Relaxed structures: P212121 Ag2GeO3(010) on P42/mnm Bi2MgO6(101)

1 cell of Ag2GeO3(010) on 1 of Bi2MgO6(101), with [100] along [010]; the film is strained by +3.8% and +3.8% in the plane and −6.3% along its normal. The learned potential PET-MAD placed the film on the substrate, for up to three pairs of terminations. DFT then relaxed up to 6 Å on each side of the interface, with the rest of the substrate held and the rest of the film rigid, and the same atoms of each slab alone.

The interface (28 Ag, 24 Bi, 14 Ge, 12 Mg and 114 O atoms), relaxed in r2SCAN+rVV10:
192
Lattice="4.826 0 0 0 10.8912 0 0 0 61.44" pbc="T T F"
O 4.189 9.279 6.586
O 1.123 1.878 6.731
Mg 0.104 0.228 7.071
O 3.939 6.31 7.92
O 3.425 0.867 8.16
Bi 2.211 2.668 8.213
O 1.532 4.602 8.227
Bi 4.743 8.208 8.171
O 1.132 9.967 8.313
O 3.926 3.34 9.293
Bi 4.825 5.258 9.512
O 1.027 7.15 9.623
O 3.432 8.84 9.618
Bi 2.454 10.693 9.703
O 1.424 1.64 9.823
O 3.351 5.902 10.899
O 3.898 0.513 10.986
Mg 4.81 2.365 11.061
O 0.912 4.215 11.118
Mg 2.415 7.761 11.053
O 1.498 9.623 11.212
O 3.368 2.984 12.364
O 3.871 8.429 12.364
Bi 2.413 4.867 12.498
Bi 0 10.312 12.498
O 0.927 1.306 12.6
O 1.486 6.751 12.6
O 3.34 0.062 13.839
O 3.899 5.508 13.839
Bi 2.413 1.947 13.941
Bi 0 7.393 13.941
O 1.458 3.83 14.075
O 0.955 9.275 14.075
O 3.899 2.623 15.265
O 3.34 8.068 15.265
Mg 0 4.476 15.383
Mg 2.413 9.922 15.383
O 1.486 0.883 15.501
O 0.927 6.329 15.501
O 3.368 5.122 16.69
O 3.871 10.568 16.69
Bi 0 1.559 16.825
Bi 2.413 7.005 16.825
O 0.927 3.444 16.927
O 1.486 8.89 16.927
O 3.34 2.201 18.165
O 3.899 7.646 18.165
Bi 2.413 4.085 18.268
Bi 0 9.531 18.268
O 0.955 0.522 18.402
O 1.458 5.968 18.402
O 3.899 4.761 19.591
O 3.34 10.207 19.591
Mg 2.413 1.169 19.709
Mg 0 6.614 19.709
O 1.486 3.022 19.827
O 0.927 8.467 19.827
O 3.871 1.815 21.017
O 3.368 7.261 21.017
Bi 0 3.698 21.151
Bi 2.413 9.143 21.151
O 1.486 0.137 21.253
O 0.927 5.583 21.253
O 3.34 4.339 22.492
O 3.899 9.785 22.492
Bi 0 0.778 22.594
Bi 2.413 6.224 22.594
O 0.955 2.661 22.728
O 1.458 8.107 22.728
O 3.34 1.454 23.918
O 3.899 6.9 23.918
Mg 2.413 3.307 24.036
Mg 0 8.753 24.036
O 1.486 5.16 24.153
O 0.927 10.606 24.153
O 3.871 3.953 25.343
O 3.368 9.399 25.343
Bi 2.413 0.391 25.477
Bi 0 5.836 25.477
O 1.486 2.275 25.579
O 0.927 7.721 25.579
O 3.899 1.032 26.818
O 3.34 6.478 26.818
Bi 0 2.917 26.92
Bi 2.413 8.362 26.92
O 1.457 10.242 27.04
O 0.953 4.786 27.053
O 3.407 3.595 28.335
Mg 2.392 5.441 28.349
O 3.85 9.078 28.279
Mg 0.024 0.007 28.369
O 1.424 7.29 28.41
O 0.97 1.839 28.477
O 3.76 6.183 29.694
Bi 2.41 2.511 29.849
Bi 0.025 8.027 29.774
O 1.062 9.853 29.829
O 3.495 0.671 29.864
O 1.439 4.372 29.888
Bi 4.757 5.048 31.129
O 1.073 6.845 31.147
O 3.755 3.263 31.316
O 3.587 8.738 31.293
Bi 2.374 10.526 31.325
O 1.457 1.523 31.478
Mg 2.304 7.549 32.453
O 3.66 6.124 32.733
O 1.511 9.386 32.712
O 0.893 4.502 33.006
Ag 4.772 2.21 33.188
O 3.441 0.286 33.563
Ag 4.492 9.1 33.791
Ge 0.079 5.765 33.966
O 1.117 7.178 34.116
Ge 2.514 0.571 35.026
O 1.576 2.041 35.068
Ag 2.824 3.739 35.078
O 4.155 5.319 35.45
Ag 2.67 7.786 35.489
O 1.353 10.171 35.473
O 3.711 0.6 36.393
Ag 0.225 3.022 36.811
O 4.16 8.674 36.807
Ge 0.121 10.261 36.767
Ag 0.528 6.812 36.943
O 1.698 5.005 37.017
Ag 2.425 8.422 38.336
O 0.925 10.488 38.282
Ag 2.083 1.438 38.481
O 3.405 3.242 38.55
Ge 2.578 4.787 38.478
O 3.825 6.053 38.697
O 1.411 4.857 39.841
O 0.992 7.669 39.986
Ge 0.166 6.125 40.06
Ag 4.497 9.473 40.059
Ag 0.01 2.487 40.197
O 3.332 0.418 40.26
O 4.115 5.86 41.526
Ag 2.612 7.933 41.585
Ge 2.457 0.681 41.728
Ag 2.949 4.025 41.725
O 1.629 2.226 41.8
O 1.213 10.305 41.943
O 3.624 0.606 43.092
O 4.048 8.685 43.228
Ag 0.539 6.887 43.303
Ge 0.046 10.231 43.306
Ag 0.2 2.977 43.445
O 1.702 5.056 43.504
Ag 2.425 8.422 44.827
O 0.925 10.488 44.773
Ag 2.083 1.438 44.972
O 3.405 3.242 45.04
Ge 2.578 4.787 44.969
O 3.825 6.053 45.187
O 1.411 4.857 46.332
O 0.992 7.669 46.477
Ag 4.497 9.473 46.549
Ge 0.166 6.125 46.55
Ag 0.01 2.487 46.688
O 3.332 0.418 46.751
O 4.115 5.86 48.017
Ag 2.612 7.933 48.076
Ge 2.457 0.681 48.219
Ag 2.949 4.025 48.216
O 1.629 2.226 48.291
O 1.213 10.305 48.434
O 3.624 0.606 49.582
O 4.048 8.685 49.719
Ag 0.539 6.887 49.794
Ge 0.046 10.231 49.797
Ag 0.2 2.977 49.936
O 1.702 5.056 49.994
O 0.985 10.501 51.224
Ag 2.141 1.401 51.446
Ag 2.487 8.383 51.384
O 3.331 3.218 51.542
Ge 2.509 4.764 51.484
O 3.74 6.033 51.692
O 1.282 4.801 52.821
O 0.923 7.613 52.909
Ge 0.07 6.11 53.071
Ag 0.189 2.549 53.166
Ag 4.711 9.49 53.151
O 3.813 0.561 53.334
Ge 2.469 0.556 54.411
O 3.944 5.914 54.509
Ag 2.81 7.932 54.472
Ag 2.999 3.964 54.655
O 1.881 2.116 54.818
O 1.838 9.935 54.829

The strained slab of P212121 Ag2GeO3(010) alone (28 Ag, 14 Ge and 42 O atoms), relaxed in r2SCAN+rVV10:
84
Lattice="4.826 0 0 0 10.8912 0 0 0 34.56" pbc="T T F"
O 0.826 4.491 6.623
O 0.765 7.551 6.621
Ag 4.464 9.402 6.774
O 3.506 0.452 6.917
Ag 4.667 2.468 6.959
Ge 0.179 5.996 7.043
O 3.629 6.009 8.073
Ag 2.755 4.036 8.268
Ag 2.444 8.003 8.277
Ge 2.573 0.655 8.366
O 1.718 2.159 8.525
O 1.359 10.233 8.598
O 3.731 0.572 9.737
O 4.141 8.643 9.871
Ge 0.136 10.193 9.938
Ag 0.161 2.941 10.037
Ag 0.499 6.827 9.976
O 1.661 5.046 10.193
O 0.944 10.478 11.428
Ag 2.444 8.411 11.481
Ag 2.103 1.428 11.626
Ge 2.598 4.776 11.624
O 3.424 3.231 11.695
O 3.845 6.043 11.842
O 1.43 4.846 12.986
O 1.012 7.659 13.132
Ge 0.186 6.114 13.205
Ag 4.517 9.462 13.204
Ag 0.029 2.476 13.342
O 3.351 0.407 13.405
O 4.135 5.85 14.671
Ag 2.631 7.922 14.73
Ge 2.477 0.671 14.873
O 1.649 2.215 14.945
Ag 2.968 4.015 14.871
O 1.232 10.294 15.089
O 3.643 0.595 16.237
Ag 0.559 6.876 16.448
O 4.068 8.675 16.373
Ge 0.066 10.22 16.451
Ag 0.219 2.967 16.591
O 1.722 5.045 16.649
O 0.944 10.478 17.918
Ag 2.444 8.411 17.972
Ag 2.103 1.428 18.117
Ge 2.598 4.776 18.115
O 3.424 3.231 18.186
O 3.845 6.043 18.333
O 1.43 4.846 19.477
O 1.012 7.659 19.623
Ge 0.186 6.114 19.696
Ag 4.517 9.462 19.695
Ag 0.029 2.476 19.833
O 3.351 0.407 19.896
O 4.135 5.85 21.162
Ag 2.631 7.922 21.221
Ge 2.477 0.671 21.364
O 1.649 2.215 21.436
Ag 2.968 4.015 21.362
O 1.232 10.294 21.579
O 3.643 0.595 22.728
Ag 0.559 6.876 22.939
O 4.068 8.675 22.864
Ge 0.066 10.22 22.942
Ag 0.219 2.967 23.081
O 1.722 5.045 23.14
O 1.004 10.491 24.369
Ag 2.506 8.372 24.529
Ag 2.161 1.39 24.591
Ge 2.528 4.753 24.629
O 3.35 3.207 24.688
O 3.76 6.023 24.837
O 1.301 4.79 25.966
O 0.943 7.602 26.054
Ge 0.089 6.099 26.216
Ag 0.208 2.539 26.311
Ag 4.73 9.48 26.297
O 3.832 0.55 26.479
Ge 2.488 0.545 27.556
Ag 2.829 7.922 27.617
O 3.963 5.903 27.654
Ag 3.018 3.954 27.8
O 1.9 2.105 27.963
O 1.857 9.924 27.974

The interface (28 Ag, 24 Bi, 14 Ge, 12 Mg and 114 O atoms), relaxed in r2SCAN+rVV10:
192
Lattice="4.826 0 0 0 10.8912 0 0 0 61.44" pbc="T T F"
O 4.08 1.371 6.93
O 3.162 6.817 6.932
O 1.143 4.669 7.01
O 1.264 10.111 7.008
Bi 0.09 3.08 7.404
Bi 2.325 8.527 7.404
Mg 0.045 0.154 8.536
Mg 2.367 5.6 8.534
O 3.429 3.827 8.623
O 3.806 9.275 8.629
O 1.087 1.927 8.795
O 1.323 7.371 8.79
O 3.442 0.859 9.991
O 3.798 6.303 9.99
Bi 2.447 2.72 10.146
O 1.396 4.546 10.106
Bi 4.793 8.164 10.145
O 1.015 9.992 10.109
O 3.877 3.389 11.485
Bi 4.825 5.257 11.538
O 3.365 8.834 11.487
Bi 2.416 10.703 11.539
O 1.462 1.679 11.684
O 0.951 7.125 11.685
O 3.899 0.484 12.865
O 3.34 5.93 12.865
Mg 0 2.338 12.983
Mg 2.413 7.783 12.983
O 0.927 4.191 13.101
O 1.486 9.636 13.101
O 3.368 2.984 14.29
O 3.871 8.429 14.29
Bi 2.413 4.867 14.425
Bi 0 10.312 14.425
O 0.927 1.306 14.527
O 1.486 6.751 14.527
O 3.34 0.062 15.766
O 3.899 5.508 15.766
Bi 2.413 1.947 15.868
Bi 0 7.393 15.868
O 1.458 3.83 16.002
O 0.955 9.275 16.002
O 3.899 2.623 17.192
O 3.34 8.068 17.192
Mg 0 4.476 17.309
Mg 2.413 9.922 17.309
O 1.486 0.883 17.427
O 0.927 6.329 17.427
O 3.368 5.122 18.617
O 3.871 10.568 18.617
Bi 0 1.559 18.751
Bi 2.413 7.005 18.751
O 0.927 3.444 18.853
O 1.486 8.89 18.853
O 3.34 2.201 20.092
O 3.899 7.646 20.092
Bi 2.413 4.085 20.194
Bi 0 9.531 20.194
O 0.955 0.522 20.328
O 1.458 5.968 20.328
O 3.899 4.761 21.518
O 3.34 10.207 21.518
Mg 2.413 1.169 21.636
Mg 0 6.614 21.636
O 1.486 3.022 21.753
O 0.927 8.467 21.753
O 3.871 1.815 22.943
O 3.368 7.261 22.943
Bi 0 3.698 23.077
Bi 2.413 9.143 23.077
O 1.486 0.137 23.18
O 0.927 5.583 23.18
O 3.34 4.339 24.418
O 3.899 9.785 24.418
Bi 0 0.778 24.52
Bi 2.413 6.224 24.52
O 0.955 2.661 24.655
O 1.458 8.107 24.655
O 3.34 1.454 25.844
O 3.899 6.9 25.844
Mg 2.413 3.307 25.962
Mg 0 8.753 25.962
O 1.486 5.16 26.08
O 0.927 10.606 26.08
O 3.87 3.958 27.29
O 3.374 9.4 27.285
Bi 2.421 0.385 27.395
Bi 4.819 5.828 27.407
O 1.469 2.256 27.475
O 0.947 7.694 27.464
O 3.827 1.089 28.799
Bi 0.055 2.926 28.839
O 3.424 6.541 28.842
Bi 2.359 8.363 28.821
O 1.387 10.234 28.912
O 1.023 4.801 28.952
O 3.483 3.677 30.186
O 3.754 9.135 30.18
Mg 4.797 0.032 30.287
O 0.988 1.821 30.381
Mg 2.43 5.464 30.391
O 1.421 7.28 30.375
Bi 2.526 2.581 31.631
Bi 4.656 7.923 31.598
O 1.011 9.789 31.649
O 3.481 0.83 31.862
O 1.505 4.284 31.885
O 3.741 6.173 31.891
Ge 1.874 9.323 33.102
O 3.577 8.987 33.181
O 1.102 7.721 33.329
Ag 0.2 1.153 33.428
O 3.692 3.211 33.488
Ag 0.329 5.27 33.465
O 1.438 10.427 34.38
Ag 3.438 7.138 34.755
Ge 2.846 3.709 34.929
O 1.587 2.454 35.119
O 2.079 5.266 35.056
Ag 3.163 0.15 35.344
Ag 0.331 9.121 36.015
O 4.045 3.629 36.263
Ge 0.497 2.404 36.534
O 4.672 0.793 36.64
Ag 0.615 6.033 36.589
O 2.335 8.146 36.615
Ag 2.91 0.644 38.017
O 1.41 2.711 37.963
Ag 2.568 4.552 38.162
O 3.889 6.355 38.23
Ge 3.063 7.9 38.159
O 4.31 9.167 38.377
O 1.896 7.97 39.522
Ag 0.156 1.695 39.739
Ge 0.651 9.238 39.74
O 1.477 10.783 39.667
O 3.817 3.531 39.941
Ag 0.495 5.6 39.877
O 4.6 8.974 41.206
Ag 3.097 0.155 41.266
Ge 2.942 3.795 41.408
Ag 3.434 7.139 41.406
O 2.114 5.339 41.481
O 1.698 2.527 41.624
O 4.109 3.719 42.772
O 4.534 0.908 42.909
Ge 0.531 2.453 42.987
Ag 1.024 10 42.984
Ag 0.685 6.091 43.126
O 2.188 8.169 43.184
Ag 2.91 0.644 44.507
O 1.41 2.711 44.454
Ag 2.568 4.552 44.653
O 3.889 6.355 44.721
Ge 3.063 7.9 44.65
O 4.31 9.167 44.868
O 1.896 7.97 46.013
Ag 0.156 1.695 46.23
Ge 0.651 9.238 46.231
O 1.477 10.783 46.158
O 3.817 3.531 46.431
Ag 0.495 5.6 46.368
O 4.6 8.974 47.697
Ag 3.097 0.155 47.757
Ge 2.942 3.795 47.899
Ag 3.434 7.139 47.897
O 2.114 5.339 47.972
O 1.698 2.527 48.115
O 4.109 3.719 49.263
O 4.534 0.908 49.4
Ge 0.531 2.453 49.478
Ag 1.024 10 49.475
Ag 0.685 6.091 49.617
O 2.188 8.169 49.675
O 1.47 2.724 50.905
Ag 2.972 0.605 51.065
Ag 2.626 4.514 51.126
O 3.816 6.331 51.223
Ge 2.994 7.877 51.164
O 4.225 9.147 51.372
O 1.767 7.914 52.502
O 1.408 10.726 52.59
Ag 0.37 1.712 52.832
Ag 0.674 5.663 52.846
Ge 0.554 9.224 52.752
O 4.298 3.674 53.015
Ge 2.954 3.669 54.091
Ag 3.295 0.155 54.153
O 4.429 9.027 54.19
Ag 3.484 7.078 54.336
O 2.323 2.157 54.509
O 2.366 5.229 54.499

The interface (28 Ag, 24 Bi, 14 Ge, 12 Mg and 114 O atoms), relaxed in r2SCAN+rVV10:
192
Lattice="4.826 0 0 0 10.8912 0 0 0 64" pbc="T T F"
O 4.189 9.279 6.958
O 1.123 1.878 7.102
Mg 0.104 0.228 7.443
O 3.939 6.31 8.291
O 3.425 0.867 8.532
Bi 4.743 8.208 8.542
Bi 2.211 2.668 8.585
O 1.532 4.602 8.599
O 1.132 9.967 8.685
O 3.926 3.34 9.664
Bi 4.825 5.258 9.884
O 1.027 7.15 9.995
O 3.432 8.84 9.99
Bi 2.454 10.693 10.075
O 1.424 1.64 10.194
O 3.351 5.902 11.271
O 3.898 0.513 11.358
Mg 4.81 2.365 11.433
Mg 2.415 7.761 11.424
O 0.912 4.215 11.49
O 1.498 9.623 11.584
O 3.368 2.984 12.736
O 3.871 8.429 12.736
Bi 2.413 4.867 12.87
Bi 0 10.312 12.87
O 0.927 1.306 12.972
O 1.486 6.751 12.972
O 3.34 0.062 14.211
O 3.899 5.508 14.211
Bi 2.413 1.947 14.313
Bi 0 7.393 14.313
O 1.458 3.83 14.447
O 0.955 9.275 14.447
O 3.899 2.623 15.637
O 3.34 8.068 15.637
Mg 0 4.476 15.755
Mg 2.413 9.922 15.755
O 1.486 0.883 15.872
O 0.927 6.329 15.872
O 3.368 5.122 17.062
O 3.871 10.568 17.062
Bi 0 1.559 17.196
Bi 2.413 7.005 17.196
O 0.927 3.444 17.298
O 1.486 8.89 17.298
O 3.34 2.201 18.537
O 3.899 7.646 18.537
Bi 2.413 4.085 18.639
Bi 0 9.531 18.639
O 0.955 0.522 18.774
O 1.458 5.968 18.774
O 3.899 4.761 19.963
O 3.34 10.207 19.963
Mg 2.413 1.169 20.081
Mg 0 6.614 20.081
O 1.486 3.022 20.199
O 0.927 8.467 20.199
O 3.871 1.815 21.388
O 3.368 7.261 21.388
Bi 0 3.698 21.523
Bi 2.413 9.143 21.523
O 1.486 0.137 21.625
O 0.927 5.583 21.625
O 3.34 4.339 22.863
O 3.899 9.785 22.863
Bi 0 0.778 22.966
Bi 2.413 6.224 22.966
O 0.955 2.661 23.1
O 1.458 8.107 23.1
O 3.34 1.454 24.29
O 3.899 6.9 24.29
Mg 2.413 3.307 24.407
Mg 0 8.753 24.407
O 1.486 5.16 24.525
O 0.927 10.606 24.525
O 3.871 3.953 25.715
O 3.368 9.399 25.715
Bi 2.413 0.391 25.849
Bi 0 5.836 25.849
O 1.486 2.275 25.951
O 0.927 7.721 25.951
O 3.899 1.032 27.19
O 3.34 6.478 27.19
Bi 0 2.917 27.292
Bi 2.413 8.362 27.292
O 0.937 4.799 27.451
O 1.483 10.255 27.453
O 3.335 3.582 28.623
O 3.903 9.041 28.605
Mg 2.408 5.445 28.732
Mg 4.82 10.886 28.728
O 0.9 1.867 28.92
O 1.516 7.323 28.883
O 3.902 6.069 29.996
O 3.388 0.628 30.148
Bi 4.801 7.956 30.143
Bi 2.442 2.527 30.178
O 0.873 9.876 30.319
O 1.512 4.418 30.366
O 3.394 8.662 31.515
O 3.816 3.207 31.61
Bi 4.804 5.058 31.612
Bi 2.318 10.47 31.629
O 0.903 7.018 31.778
O 1.527 1.556 31.925
O 3.293 5.898 32.809
Mg 2.375 7.678 32.965
Ag 2.237 2.867 33.463
O 1.927 9.697 33.467
O 0.485 4.596 33.594
Ag 4.686 2.057 34.516
Ge 3.844 5.467 34.476
O 2.614 6.937 34.838
O 3.086 4.001 35.11
Ag 1.964 10.315 35.694
O 0.094 5.884 35.874
O 3.278 1.152 36.068
Ge 1.408 7.059 36.115
O 0.668 8.635 36.123
Ag 1.417 3.567 36.336
Ag 3.82 8.85 37.506
Ge 3.97 1.498 37.617
O 2.248 6.684 37.598
Ag 3.46 4.932 37.686
O 0.436 0.294 37.848
O 4.705 3.093 37.778
O 2.812 1.465 38.998
O 2.393 9.544 39.144
Ge 1.567 0.197 39.217
Ag 1.072 7.74 39.216
Ag 1.411 3.835 39.354
O 4.733 5.904 39.417
O 0.69 0.461 40.683
Ag 4.013 9.28 40.742
Ag 4.35 2.296 40.883
Ge 3.859 5.64 40.885
O 3.03 4.096 40.957
O 2.614 6.908 41.101
O 0.199 5.716 42.249
O 0.624 8.527 42.385
Ge 1.447 6.982 42.464
Ag 1.94 10.326 42.46
Ag 1.601 3.344 42.603
O 3.104 1.266 42.661
O 2.326 6.725 43.93
Ag 3.826 8.791 43.984
Ge 3.979 1.535 44.127
Ag 3.485 4.883 44.129
O 4.806 3.08 44.198
O 0.401 0.268 44.345
O 2.812 1.465 45.489
O 2.393 9.544 45.635
Ge 1.567 0.197 45.708
Ag 1.072 7.74 45.707
Ag 1.411 3.835 45.845
O 4.733 5.904 45.908
O 0.69 0.461 47.174
Ag 4.013 9.28 47.233
Ag 4.35 2.296 47.374
O 3.03 4.096 47.448
Ge 3.859 5.64 47.376
O 2.614 6.908 47.592
O 0.199 5.716 48.739
O 0.624 8.527 48.876
Ge 1.447 6.982 48.954
Ag 1.94 10.326 48.951
Ag 1.601 3.344 49.093
O 3.104 1.266 49.151
O 2.326 6.725 50.421
Ag 3.826 8.791 50.475
Ge 3.979 1.535 50.617
Ag 3.485 4.883 50.62
O 4.806 3.08 50.688
O 0.401 0.268 50.835
O 2.825 1.414 51.971
O 2.251 9.477 52.073
Ge 1.555 0.197 52.2
Ag 1.011 7.558 52.18
Ag 1.413 3.861 52.392
O 4.619 5.79 52.53
Ag 3.841 9.001 53.457
O 0.803 0.524 53.731
Ag 4.377 2.242 53.909
O 3.026 3.869 53.969
Ge 3.741 5.45 53.998
O 2.41 6.653 54.15
O 0.421 8.507 55.017
Ag 1.985 10.171 55.197
O 4.799 5.692 55.409
Ge 1.219 6.938 55.463
Ag 3.614 8.242 56.382
O 1.902 7.284 57.003

The strained slab of P212121 Ag2GeO3(010) alone (28 Ag, 14 Ge and 42 O atoms), relaxed in r2SCAN+rVV10:
84
Lattice="4.826 0 0 0 10.8912 0 0 0 38.4" pbc="T T F"
O 4.345 5.363 7.12
Ag 1.225 4.356 7.727
Ge 3.662 5.682 8.665
O 2.419 6.929 8.72
Ag 4.414 2.437 8.911
O 2.874 4.116 9.106
O 0.029 5.953 9.979
Ge 1.36 7.156 10.133
O 0.643 8.738 10.159
Ag 1.99 10.37 10.225
O 3.25 1.199 10.388
Ag 1.455 3.594 10.635
O 2.243 6.818 11.594
Ag 3.852 8.747 11.726
Ge 3.997 1.518 11.922
Ag 3.452 5.041 11.936
O 4.707 3.128 12.035
O 0.44 0.296 12.144
O 2.84 1.451 13.281
O 2.421 9.53 13.426
Ge 1.595 0.183 13.499
Ag 1.1 7.727 13.498
Ag 1.439 3.821 13.636
O 4.76 5.89 13.699
O 0.718 0.448 14.965
Ag 4.04 9.266 15.025
Ag 4.377 2.283 15.165
O 3.058 4.082 15.239
Ge 3.886 5.627 15.167
O 2.641 6.895 15.383
O 0.227 5.702 16.531
Ge 1.475 6.968 16.746
O 0.651 8.514 16.668
Ag 1.968 10.312 16.743
O 3.131 1.252 16.943
Ag 1.628 3.331 16.885
O 2.353 6.711 18.213
Ag 3.853 8.777 18.266
Ge 4.007 1.521 18.409
Ag 3.512 4.87 18.411
O 0.007 3.066 18.48
O 0.428 0.255 18.627
O 2.84 1.451 19.772
O 2.421 9.53 19.917
Ge 1.595 0.183 19.99
Ag 1.1 7.727 19.989
Ag 1.439 3.821 20.127
O 4.76 5.89 20.19
O 0.718 0.448 21.456
Ag 4.04 9.266 21.516
Ag 4.377 2.283 21.656
O 3.058 4.082 21.73
Ge 3.886 5.627 21.658
O 2.641 6.895 21.874
O 0.227 5.702 23.022
Ge 1.475 6.968 23.237
O 0.651 8.514 23.159
Ag 1.968 10.312 23.234
O 3.131 1.252 23.434
Ag 1.628 3.331 23.376
O 2.353 6.711 24.703
Ag 3.853 8.777 24.757
Ge 4.007 1.521 24.9
Ag 3.512 4.87 24.902
O 0.007 3.066 24.971
O 0.428 0.255 25.118
O 2.853 1.401 26.254
O 2.279 9.463 26.355
Ge 1.582 0.184 26.483
Ag 1.039 7.545 26.462
Ag 1.44 3.847 26.675
O 4.647 5.776 26.812
Ag 3.868 8.988 27.739
O 0.83 0.51 28.014
Ag 4.404 2.229 28.192
O 3.054 3.855 28.252
Ge 3.769 5.436 28.28
O 2.437 6.639 28.432
O 0.449 8.494 29.3
Ag 2.012 10.157 29.479
O 0.001 5.679 29.691
Ge 1.246 6.924 29.745
Ag 3.641 8.228 30.664
O 1.929 7.27 31.286
